Relaxed crystal structures

Ra2Hf2Si3O12 (P213), no spin, relaxed in r2SCAN:
{"group": "P2_13", "cell": {"a": 10.354}, "sites": [["Ra", "4a", 0.0673, 0.0673, 0.0673], ["Ra", "4a", 0.2977, 0.2977, 0.2977], ["Hf", "4a", 0.5851, 0.5851, 0.5851], ["Hf", "4a", 0.8539, 0.8539, 0.8539], ["Si", "12b", 0.6264, 0.4599, 0.2719], ["O", "12b", 0.6533, 0.5043, 0.4185], ["O", "12b", 0.7595, 0.4811, 0.1927], ["O", "12b", 0.5734, 0.312, 0.2661], ["O", "12b", 0.5229, 0.5527, 0.1977]]}

Rb2HfO2(O2) (Cmcm), relaxed in r2SCAN:
{"group": "Cmcm", "cell": {"a": 10.826, "b": 7.789, "c": 5.848}, "sites": [["Rb", "8g", 0.3354, 0.1369, 0.25], ["Hf", "4c", 0, 0.0837, 0.25], ["O", "8e", 0.1221, 0, 0], ["O", "8f", 0, 0.3353, 0.122]]}

Rb2HfO2(O2) (C2/c), no spin, relaxed in r2SCAN:
{"group": "C2/c", "cell": {"a": 10.671, "b": 8.241, "c": 5.715, "beta": 94.48}, "sites": [["Rb", "8f", 0.3345, 0.1401, 0.2852], ["Hf", "4e", 0, 0.0789, 0.25], ["O", "8f", 0.1203, -0.0379, 0.0455], ["O", "8f", 0.0571, 0.3188, 0.1797]]}

RbKHfO2(O2) (P21/c), relaxed in r2SCAN:
{"group": "P2_1/c", "cell": {"a": 10.467, "b": 8.043, "c": 5.696, "beta": 93.64}, "sites": [["K", "4e", 0.0822, 0.8807, 0.293], ["Rb", "4e", 0.4134, 0.8999, 0.2264], ["Hf", "4e", 0.7558, 0.8308, 0.2592], ["O", "4e", 0.8768, 0.7021, 0.0576], ["O", "4e", 0.6309, 0.7222, 0.4745], ["O", "4e", 0.8165, 0.0697, 0.1607], ["O", "4e", 0.7024, 0.0803, 0.3098]]}

RbKHfO2(O2) (C2/c), relaxed in r2SCAN:
{"group": "C2/c", "cell": {"a": 6.608, "b": 12.611, "c": 5.849, "beta": 98.86}, "sites": [["K", "4e", 0, 0.4151, 0.25], ["Rb", "4e", 0, 0.7474, 0.25], ["Hf", "4e", 0, 0.0503, 0.25], ["O", "8f", 0.1892, 0.0332, -0.0074], ["O", "8f", 0.1061, 0.2066, 0.3179]]}

RbKHfO2(O2) (P-1), no spin, relaxed in r2SCAN:
{"group": "P-1", "cell": {"a": 6.543, "b": 7.727, "c": 5.807, "alpha": 90.88, "beta": 97.37, "gamma": 56.32}, "sites": [["Rb", "2i", 0.2866, 0.5025, 0.283], ["K", "2i", 0.3666, 0.1798, 0.7361], ["Hf", "2i", 0.0332, 0.9048, 0.7519], ["O", "2i", 0.011, 0.6483, 0.6676], ["O", "2i", 0.1861, 0.0175, 0.9841], ["O", "2i", 0.2444, 0.8891, 0.4942], ["O", "2i", 0.2594, 0.5759, 0.8046]]}

RbKHfO2(O2) (Pca21), relaxed in r2SCAN:
{"group": "Pca2_1", "cell": {"a": 8.036, "b": 10.449, "c": 5.698}, "sites": [["K", "4a", 0.8857, 0.0814, 0.25], ["Rb", "4a", 0.8979, 0.4149, 0.3462], ["Hf", "4a", 0.8311, 0.7561, 0.3112], ["O", "4a", 0.7044, 0.8776, 0.0928], ["O", "4a", 0.7179, 0.6322, 0.5379], ["O", "4a", 0.0736, 0.8169, 0.2199], ["O", "4a", 0.0785, 0.6993, 0.3741]]}
